Relaxed structures from a DFT study of interstitial H in amorphous In2O3

They can include metastable forms and reference structures, such as a clean host or a free molecule. Learned potentials proposed many of the starting structures, and made any amorphous part.

A periodic cell (HIn72O108, charge -1), relaxed in r2SCAN:
181
Lattice="13.4645 0 0 0 13.4645 0 0 0 13.4645" pbc="T T T"
O 0.586 4.305 0.099
O 2.828 1.979 0.219
In 7.088 0.031 0.284
In 0.902 0.642 0.339
O 8.384 1.693 0.279
In 7.828 5.124 0.316
In 13.417 6.608 0.286
O 4.343 7.687 0.302
In 10.399 1.068 0.434
In 4.737 3.003 0.554
In 10.464 7.736 0.58
O 5.575 11.969 0.615
In 3.903 13.433 0.558
O 11.515 5.9 0.73
In 8.922 10.652 0.701
O 12.531 8.494 0.835
In 3.224 6.044 0.894
In 6.391 7.828 0.893
O 2.07 12.496 1.006
O 12.361 0.433 1.087
O 11.377 2.946 1.129
O 8.626 6.982 1.222
O 9.959 12.53 1.172
O 13.095 11 1.692
O 6.355 5.877 1.769
O 10.202 9.473 1.812
O 2.211 9.223 1.916
O 3.473 4.211 2
O 1.264 6.009 2.026
In 1.308 3.871 2.107
O 0.955 1.81 2.249
O 8.847 4.369 2.154
O 6.005 3.025 2.277
In 10.998 4.672 2.282
O 7.189 0.415 2.373
In 8.116 2.463 2.438
O 5.82 9.147 2.405
In 11.739 12.364 2.418
O 4.052 0.791 2.515
O 8.016 11.114 2.632
In 1.707 11.2 2.6
In 5.929 11.218 2.597
O 9.974 1.359 2.775
In 12.274 1.841 2.816
In 12.467 9.242 2.815
O 3.813 6.744 3.112
In 5.179 4.985 3.208
In 8.38 6.277 3.225
In 3.956 8.895 3.172
O 3.849 11.055 3.165
O 12.78 3.863 3.315
In 8.887 13.004 3.27
In 5.676 1.267 3.725
In 2.398 1.244 3.758
O 10.422 5.934 3.806
In 1.827 6.94 3.822
In 9.274 9.74 3.841
O 12.553 0.135 3.903
O 10.463 11.672 3.924
O 13.459 7.831 4.09
O 8.056 8.117 4.117
O 0.181 10.697 4.24
O 1.928 12.722 4.155
O 11.117 8.963 4.377
O 5.952 12.43 4.401
O 7.381 2.261 4.523
O 1.866 3.098 4.55
O 6.878 5.769 4.609
O 2.629 8.774 4.844
In 3.874 12.192 4.928
O 4.899 3.913 4.958
In 11.598 7.099 5.104
O 4.145 0.871 5.218
In 0.066 3.862 5.338
O 1.646 5.581 5.433
O 5.546 9.752 5.429
In 0.113 12.567 5.391
O 8.632 13.195 5.397
In 6.685 7.923 5.635
In 6.9 4.048 5.772
In 0.628 9.348 5.765
O 8.687 10.486 5.772
In 3.144 4.126 5.963
In 6.858 11.45 6.047
In 10.268 12.005 6.025
O 12.005 2.68 6.172
O 12.476 5.433 6.162
In 8.396 1.507 6.381
O 8.934 3.522 6.406
O 1.188 0.54 6.524
O 4.926 7.23 6.6
In 3.884 9.113 6.641
In 10.746 4.345 6.732
O 10.085 6.499 6.724
O 12.813 7.982 6.758
O 3.446 11.473 6.805
O 11.955 13.056 6.777
O 6.54 2.337 7.145
In 4.784 1.137 7.216
O 0.517 11.04 7.23
In 1.141 6.517 7.258
O 3.618 2.795 7.44
O 1.912 8.507 7.357
O 7.694 8.24 7.475
In 13.051 1.464 7.585
O 10.675 10.756 7.608
O 6.124 12.905 7.566
O 6.891 5.154 7.671
O 2.933 5.413 7.847
H 7.081 10.701 7.769
O 0.727 3.391 7.985
In 1.934 12.693 8.004
In 8.502 6.501 8.105
In 8.864 9.883 8.121
O 8.941 0.681 8.212
In 11.578 7.114 8.203
In 4.953 6.035 8.294
O 4.57 9.627 8.552
In 12.234 11.719 8.568
In 4.69 11.65 8.733
O 3.745 0.139 8.791
O 10.946 5.038 8.77
In 6.836 3.351 8.958
O 13.446 6.376 8.984
In 1.233 9.605 9.032
In 2.683 3.629 9.075
O 0.226 13.35 9.102
O 10.218 8.338 9.194
O 12.028 2.16 9.348
In 7.418 13.177 9.413
In 12.905 4.225 9.455
O 5.109 4.301 9.64
O 2.403 11.272 9.564
O 8.543 11.312 9.699
In 10.109 1.447 9.8
O 12.799 10.008 9.788
O 8.741 3.21 9.934
O 6.38 1.622 10.138
O 8.332 6.235 10.129
O 11.185 12.897 10.097
O 4.898 6.831 10.196
O 2.302 8.261 10.214
In 4.392 8.776 10.42
O 5.727 12.304 10.516
O 1.387 4.633 10.583
O 3.123 2.4 10.656
In 9.867 4.935 10.728
O 6.467 9.277 10.748
In 4.52 0.851 10.829
In 12.82 0.553 10.934
In 1.107 6.733 10.873
In 11.405 8.8 10.927
O 8.672 0.506 11.074
O 11.872 4.602 11.233
In 9.677 12.013 11.264
In 7.868 7.937 11.428
In 5.34 5.293 11.534
In 2.15 11.593 11.618
O 12.791 7.423 11.702
In 7.844 2.476 11.822
O 11.11 1.601 11.974
O 3.992 10.146 12.034
O 3.285 13.177 12.024
O 9.858 7.884 12.056
In 6.128 10.817 12.148
O 0.374 1.948 12.17
In 2.072 3.339 12.209
O 0.212 12.547 12.243
O 10.931 10.55 12.258
O 1.186 9.965 12.43
O 9.146 4.151 12.504
O 6.759 6.561 12.548
O 6.39 3.787 12.702
O 8.019 11.906 12.692
In 12.264 3.348 12.765
O 3.77 4.643 12.787
O 1.847 6.979 12.92
O 5.471 1.155 13.011
In 12.862 10.672 13.101
In 2.725 8.935 13.339
O 7.42 9.369 13.312

A periodic cell (HIn72O108, charge -1), relaxed in HSE06:
181
Lattice="13.4645 0 0 0 13.4645 0 0 0 13.4645" pbc="T T T"
O 0.578 4.299 0.079
O 2.83 1.986 0.202
In 7.075 0.026 0.299
In 0.901 0.659 0.329
O 8.374 1.678 0.268
In 7.807 5.128 0.319
In 13.391 6.619 0.288
O 4.305 7.694 0.336
In 10.386 1.067 0.441
In 4.733 3.01 0.555
In 10.447 7.749 0.599
O 5.568 11.973 0.644
In 3.905 13.443 0.559
O 11.496 5.911 0.723
In 8.858 10.659 0.731
In 3.2 6.043 0.896
In 6.351 7.825 0.903
O 12.51 8.471 0.875
O 2.067 12.538 1.024
O 12.361 0.429 1.078
O 11.377 2.946 1.111
O 8.611 6.97 1.221
O 9.951 12.53 1.175
O 13.083 11.005 1.692
O 6.323 5.877 1.755
O 10.148 9.483 1.793
O 2.2 9.273 1.889
O 3.454 4.213 1.992
O 1.245 5.997 2.034
In 1.292 3.873 2.061
O 8.835 4.363 2.144
O 0.957 1.827 2.236
O 5.989 3.027 2.28
In 10.982 4.669 2.255
O 7.199 0.431 2.378
In 8.103 2.468 2.442
O 5.781 9.129 2.434
In 11.727 12.363 2.409
O 4.054 0.803 2.514
In 1.712 11.231 2.599
In 5.907 11.191 2.615
O 7.992 11.127 2.651
O 9.966 1.364 2.754
In 12.274 1.83 2.788
In 12.514 9.237 2.82
O 3.78 6.733 3.106
In 3.9 8.881 3.14
In 5.172 4.987 3.203
In 8.392 6.289 3.224
O 3.833 11.043 3.201
O 12.764 3.84 3.287
In 8.89 13.009 3.266
In 2.404 1.258 3.731
In 5.682 1.25 3.718
O 10.429 5.949 3.764
In 1.82 6.891 3.848
In 9.285 9.744 3.838
O 12.559 0.132 3.879
O 10.463 11.677 3.915
O 0.021 7.832 4.095
O 8.072 8.119 4.133
O 1.932 12.751 4.149
O 0.22 10.695 4.244
O 11.128 8.943 4.331
O 5.941 12.414 4.408
O 7.357 2.271 4.521
O 1.851 3.067 4.589
O 6.901 5.761 4.591
O 2.647 8.733 4.857
In 3.866 12.21 4.934
O 4.891 3.988 4.983
In 11.602 7.093 5.087
O 4.163 0.881 5.215
In 0.042 3.854 5.293
In 0.115 12.574 5.378
O 8.674 13.239 5.379
O 1.637 5.556 5.464
O 5.574 9.749 5.481
In 6.712 7.94 5.653
O 8.689 10.52 5.743
In 6.904 4.059 5.769
In 0.651 9.337 5.765
In 3.132 4.09 5.975
In 10.268 12.02 6.009
O 12.436 5.406 6.091
In 6.854 11.437 6.052
O 12.036 2.682 6.204
In 8.384 1.517 6.379
O 8.947 3.513 6.377
O 1.179 0.514 6.542
O 4.978 7.244 6.649
In 3.907 9.102 6.648
In 10.749 4.332 6.737
O 10.1 6.491 6.742
O 12.843 7.947 6.74
O 3.453 11.484 6.801
O 11.966 13.039 6.757
O 6.535 2.344 7.143
In 4.785 1.131 7.214
O 0.526 11.025 7.22
In 1.185 6.524 7.278
O 1.932 8.507 7.365
O 3.625 2.786 7.457
O 7.754 8.255 7.47
In 13.059 1.452 7.598
O 10.663 10.789 7.599
O 6.12 12.903 7.565
O 6.923 5.15 7.677
H 7.117 10.729 7.787
O 2.952 5.39 7.852
In 1.93 12.678 8.002
O 0.729 3.346 8.057
In 8.515 6.508 8.107
In 8.89 9.895 8.137
O 8.906 0.697 8.215
In 11.6 7.103 8.192
In 4.97 6.009 8.305
O 4.546 9.646 8.565
In 12.242 11.711 8.555
In 4.695 11.66 8.722
O 3.746 0.134 8.787
O 10.969 5.016 8.761
In 6.847 3.326 8.955
O 13.457 6.354 8.966
In 1.246 9.607 9.03
In 2.654 3.609 9.073
O 0.22 13.338 9.099
O 10.289 8.352 9.191
O 12.008 2.135 9.351
In 7.42 13.162 9.42
In 12.899 4.211 9.466
O 2.39 11.277 9.563
O 5.173 4.309 9.655
O 8.555 11.309 9.715
In 10.101 1.419 9.789
O 12.817 10.007 9.76
O 8.735 3.19 9.937
O 8.408 6.274 10.131
O 11.184 12.891 10.088
O 6.38 1.61 10.153
O 4.861 6.816 10.197
O 2.286 8.263 10.229
In 4.395 8.765 10.411
O 5.733 12.287 10.506
O 1.389 4.642 10.592
O 3.148 2.419 10.657
In 9.862 4.893 10.711
In 4.519 0.853 10.823
O 6.464 9.252 10.773
In 12.811 0.55 10.921
In 1.098 6.732 10.877
In 11.426 8.821 10.933
O 8.678 0.497 11.067
O 11.852 4.561 11.229
In 9.684 12.014 11.269
In 5.332 5.29 11.54
In 7.872 7.935 11.455
In 2.171 11.598 11.604
O 12.784 7.416 11.694
In 7.833 2.474 11.828
O 11.119 1.573 11.992
O 3.991 10.125 12.025
O 3.324 13.156 12.024
O 9.84 8.016 12.095
In 6.118 10.808 12.145
O 0.382 1.946 12.152
In 2.078 3.344 12.199
O 11.005 10.6 12.208
O 0.246 12.581 12.231
O 1.188 10.008 12.447
O 9.099 4.164 12.484
O 6.745 6.564 12.545
O 6.376 3.785 12.708
O 8.009 11.903 12.701
In 12.272 3.317 12.752
O 3.764 4.653 12.792
O 1.818 6.986 12.934
O 5.47 1.154 13.032
In 12.881 10.755 13.093
In 2.703 8.934 13.325
O 7.354 9.383 13.351

A periodic cell (HIn72O108, charge -1), relaxed in r2SCAN:
181
Lattice="13.4645 0 0 0 13.4645 0 0 0 13.4645" pbc="T T T"
O 0.608 4.291 0.122
In 7.085 0.086 0.198
O 2.841 1.982 0.225
In 0.888 0.627 0.343
O 8.451 1.708 0.291
In 13.457 6.573 0.319
In 7.803 5.181 0.361
In 10.449 1.032 0.496
In 4.775 3.022 0.507
In 3.881 13.452 0.542
In 10.464 7.652 0.62
O 4.282 7.895 0.591
In 8.976 10.646 0.649
O 5.581 11.979 0.571
O 11.546 5.844 0.801
In 3.321 6.048 0.916
In 6.412 7.856 0.913
O 12.51 8.427 0.878
O 2.059 12.491 1.003
O 12.379 0.387 1.149
O 11.399 2.914 1.178
O 9.98 12.495 1.213
O 8.555 7.009 1.344
O 6.101 5.819 1.533
O 13.052 10.964 1.672
O 10.181 9.425 1.81
O 2.071 9.221 1.903
O 3.483 4.183 1.983
In 1.345 3.857 2.116
O 1.291 6 2.05
O 6.027 3.007 2.232
O 8.855 4.402 2.19
O 7.202 0.424 2.296
O 0.977 1.787 2.271
In 8.14 2.473 2.417
In 11.032 4.634 2.356
O 4.046 0.772 2.52
In 5.925 11.175 2.529
In 11.743 12.307 2.483
O 5.913 9.085 2.558
O 8.024 11.088 2.639
In 1.681 11.197 2.592
O 9.984 1.341 2.797
In 12.513 9.183 2.828
In 12.319 1.808 2.854
In 3.906 8.829 2.963
O 3.815 6.697 3.149
O 3.849 10.998 3.112
In 5.2 4.965 3.176
In 8.872 13 3.223
In 8.509 6.3 3.347
O 12.809 3.825 3.354
In 5.68 1.267 3.703
In 2.422 1.227 3.794
In 9.305 9.751 3.831
O 10.503 5.924 3.885
In 1.843 6.913 3.859
O 12.505 0.1 3.962
O 10.41 11.655 3.993
O 0.015 7.815 4.164
O 0.166 10.683 4.235
O 5.912 12.481 4.24
O 1.924 12.702 4.152
O 8.186 8.115 4.306
O 11.13 8.959 4.39
O 7.416 2.265 4.46
O 6.868 5.755 4.493
O 1.884 3.065 4.586
O 2.667 8.785 4.793
O 4.912 3.879 4.917
In 3.868 12.157 4.895
In 11.62 7.13 5.231
O 4.201 0.827 5.273
In 0.086 3.837 5.372
O 1.676 5.545 5.446
In 0.103 12.528 5.414
O 8.58 13.2 5.373
O 5.629 9.905 5.563
In 6.902 4.057 5.707
In 6.664 8.042 5.656
In 0.643 9.325 5.766
In 6.868 11.637 5.869
In 3.181 4.098 5.97
O 8.601 10.552 5.959
In 10.248 12.051 6.085
O 12.005 2.674 6.222
O 12.533 5.425 6.195
In 8.488 1.594 6.288
O 8.982 3.62 6.312
O 1.159 0.517 6.519
O 4.944 7.277 6.569
In 3.865 9.157 6.604
In 10.801 4.378 6.817
O 10.156 6.563 6.841
O 3.389 11.413 6.758
O 11.929 13.05 6.824
O 12.831 7.98 6.851
O 6.607 2.346 7.036
O 0.48 11.031 7.214
In 4.866 1.137 7.314
In 1.133 6.496 7.254
O 1.926 8.502 7.356
O 3.674 2.791 7.457
O 7.69 8.278 7.519
O 6.142 12.677 7.533
In 13.064 1.457 7.616
O 6.855 5.16 7.6
O 10.728 10.673 7.602
O 2.965 5.402 7.836
O 0.752 3.339 8.019
In 8.466 6.447 8.034
In 8.878 9.895 8.032
In 1.902 12.645 7.976
O 8.967 0.744 8.124
In 4.948 6.063 8.277
In 11.619 7.2 8.457
O 4.623 9.591 8.525
In 12.232 11.718 8.602
O 3.694 0.062 8.725
O 10.991 4.99 8.842
In 4.62 11.6 8.758
In 6.835 3.328 8.913
O 0.079 6.3 9.012
In 1.172 9.559 9.04
In 2.71 3.62 9.08
O 0.211 13.33 9.125
In 7.34 13.277 9.321
O 12.033 2.137 9.396
O 6.026 1.462 9.534
In 12.93 4.205 9.483
O 2.379 11.222 9.549
O 8.439 11.49 9.479
O 5.157 4.314 9.63
In 10.063 1.527 9.739
O 8.685 3.257 9.945
O 12.788 10.072 9.865
O 8.359 6.281 10.057
O 9.208 9.167 10.092
O 11.115 12.925 10.09
O 4.884 6.837 10.189
O 2.276 8.258 10.234
H 8.731 10.016 10.262
In 4.347 8.783 10.413
O 5.67 12.304 10.53
O 1.436 4.594 10.609
O 3.13 2.384 10.662
In 4.458 0.79 10.788
O 6.372 9.308 10.812
In 12.768 0.577 10.943
In 10.032 5.346 10.913
In 1.134 6.685 10.9
In 11.37 8.664 10.887
O 8.545 0.62 11
In 9.586 12.086 11.19
O 11.964 4.646 11.29
In 7.879 7.963 11.374
In 5.406 5.288 11.502
In 2.071 11.581 11.601
O 12.863 7.404 11.795
In 8.162 2.664 11.91
O 11.038 1.624 12.009
O 3.898 10.148 12.042
O 3.201 13.172 12.021
O 9.928 7.441 12.062
O 0.342 1.944 12.2
In 2.083 3.325 12.222
In 6.041 10.84 12.165
O 0.129 12.55 12.246
O 10.793 10.486 12.265
O 1.087 9.969 12.418
O 6.764 6.614 12.525
O 6.499 3.776 12.647
O 9.275 4.342 12.579
O 8.034 11.93 12.65
In 12.253 3.366 12.813
O 3.841 4.649 12.777
O 5.443 1.153 12.936
O 1.927 6.939 12.939
In 12.755 10.669 13.068
In 2.618 8.94 13.32
O 7.459 9.376 13.302

A periodic cell (HIn72O108, charge -1), relaxed in HSE06:
181
Lattice="13.4645 0 0 0 13.4645 0 0 0 13.4645" pbc="T T T"
O 0.608 4.272 0.108
In 7.077 0.097 0.19
O 2.85 1.999 0.22
In 0.875 0.631 0.332
O 8.446 1.706 0.274
In 13.43 6.566 0.33
In 7.81 5.195 0.362
O 4.286 7.819 0.442
In 3.877 0.017 0.535
In 10.436 1.029 0.506
In 4.786 3.039 0.499
In 10.463 7.66 0.645
O 5.574 11.996 0.574
In 8.906 10.659 0.688
O 11.525 5.831 0.78
In 3.298 6.046 0.901
In 6.37 7.851 0.885
O 12.495 8.377 0.953
O 2.059 12.533 1.02
O 12.372 0.373 1.143
O 11.401 2.905 1.168
O 9.969 12.492 1.221
O 8.559 7.008 1.341
O 6.122 5.831 1.545
O 13.038 10.959 1.668
O 10.136 9.441 1.787
O 2.126 9.262 1.889
O 3.477 4.202 1.975
In 1.343 3.851 2.071
O 1.265 5.973 2.068
O 6.012 3.008 2.231
O 8.853 4.389 2.175
O 7.204 0.43 2.287
O 0.974 1.8 2.256
In 11.017 4.629 2.334
In 8.125 2.477 2.415
O 4.046 0.779 2.521
O 5.831 9.113 2.485
In 5.893 11.189 2.526
In 11.724 12.294 2.475
In 1.69 11.223 2.586
O 7.993 11.095 2.664
O 9.965 1.338 2.78
In 12.316 1.791 2.83
In 12.554 9.181 2.852
In 3.88 8.855 3.035
O 3.793 6.722 3.109
In 5.2 4.981 3.169
O 3.832 11.017 3.165
In 8.864 13.002 3.22
O 12.781 3.795 3.332
In 8.505 6.314 3.333
In 5.684 1.253 3.693
In 2.42 1.239 3.763
O 10.502 5.956 3.833
In 9.312 9.743 3.819
O 12.5 0.086 3.937
In 1.842 6.874 3.869
O 10.396 11.646 3.99
O 1.916 12.733 4.148
O 0.045 7.82 4.178
O 0.204 10.675 4.233
O 5.899 12.477 4.245
O 8.15 8.136 4.287
O 11.132 8.935 4.359
O 7.395 2.264 4.454
O 6.898 5.723 4.468
O 1.869 3.039 4.613
O 2.679 8.743 4.835
O 4.901 3.961 4.938
In 3.85 12.195 4.914
In 11.622 7.116 5.22
O 4.216 0.844 5.274
In 0.061 3.833 5.324
In 0.097 12.533 5.405
O 8.589 13.211 5.361
O 1.674 5.529 5.468
O 5.64 9.9 5.589
In 6.91 4.064 5.705
In 6.701 8.079 5.709
In 0.657 9.318 5.779
In 6.859 11.641 5.865
In 3.169 4.068 5.978
O 8.587 10.57 5.982
O 12.499 5.398 6.135
In 10.239 12.053 6.077
In 8.466 1.59 6.284
O 12.041 2.676 6.253
O 9.001 3.594 6.295
O 1.143 0.492 6.538
O 4.994 7.303 6.62
In 3.881 9.156 6.63
In 10.807 4.361 6.833
O 12.854 7.943 6.835
O 3.395 11.411 6.754
O 11.923 13.034 6.802
O 10.169 6.548 6.851
O 6.597 2.356 7.027
O 0.483 11.032 7.186
In 4.863 1.139 7.324
In 1.17 6.503 7.267
O 1.935 8.507 7.379
O 3.668 2.785 7.472
O 7.752 8.277 7.534
O 6.138 12.669 7.53
In 13.071 1.45 7.632
O 6.887 5.159 7.604
O 10.722 10.693 7.598
O 2.986 5.385 7.836
In 1.89 12.628 7.977
O 8.937 0.737 8.113
O 0.752 3.296 8.1
In 8.493 6.438 8.051
In 8.895 9.911 8.051
In 4.968 6.037 8.284
In 11.642 7.19 8.456
O 4.593 9.611 8.555
In 12.238 11.713 8.586
O 3.682 0.048 8.713
O 11.019 4.983 8.842
In 4.622 11.611 8.755
In 6.834 3.303 8.908
O 0.103 6.281 9.002
In 2.685 3.611 9.082
In 1.195 9.55 9.062
O 0.197 13.321 9.121
In 7.335 13.269 9.325
O 12.003 2.114 9.399
O 6.001 1.435 9.5
In 12.923 4.196 9.494
O 8.435 11.49 9.49
O 5.211 4.323 9.646
O 2.359 11.228 9.556
In 10.042 1.503 9.717
O 12.812 10.07 9.83
O 8.652 3.2 9.936
O 8.432 6.306 10.066
O 9.2 9.182 10.107
O 11.112 12.911 10.087
O 4.883 6.827 10.182
O 2.273 8.251 10.271
H 8.721 10.026 10.267
In 4.356 8.766 10.425
O 5.665 12.296 10.526
O 1.448 4.604 10.624
O 3.146 2.394 10.659
In 4.448 0.788 10.775
O 6.369 9.296 10.836
In 12.75 0.573 10.932
In 1.119 6.68 10.914
In 11.392 8.681 10.875
O 8.553 0.604 10.991
In 10.097 5.442 10.979
In 9.586 12.083 11.189
O 11.976 4.626 11.301
In 7.89 7.969 11.375
In 5.414 5.296 11.512
In 2.095 11.578 11.602
O 12.857 7.406 11.802
In 8.186 2.692 11.912
O 11.05 1.601 12.034
O 3.896 10.143 12.035
O 3.219 13.166 12.02
O 9.943 7.477 12.084
O 0.35 1.932 12.187
In 2.093 3.321 12.212
O 10.856 10.503 12.213
In 6.029 10.838 12.165
O 0.15 12.571 12.233
O 6.788 6.61 12.512
O 1.099 10.007 12.463
O 9.268 4.377 12.559
O 6.513 3.785 12.655
O 8.035 11.935 12.659
In 12.263 3.332 12.807
O 3.852 4.646 12.774
O 5.44 1.161 12.94
O 1.88 6.938 12.966
In 12.767 10.741 13.053
In 2.623 8.927 13.313
O 7.42 9.39 13.319
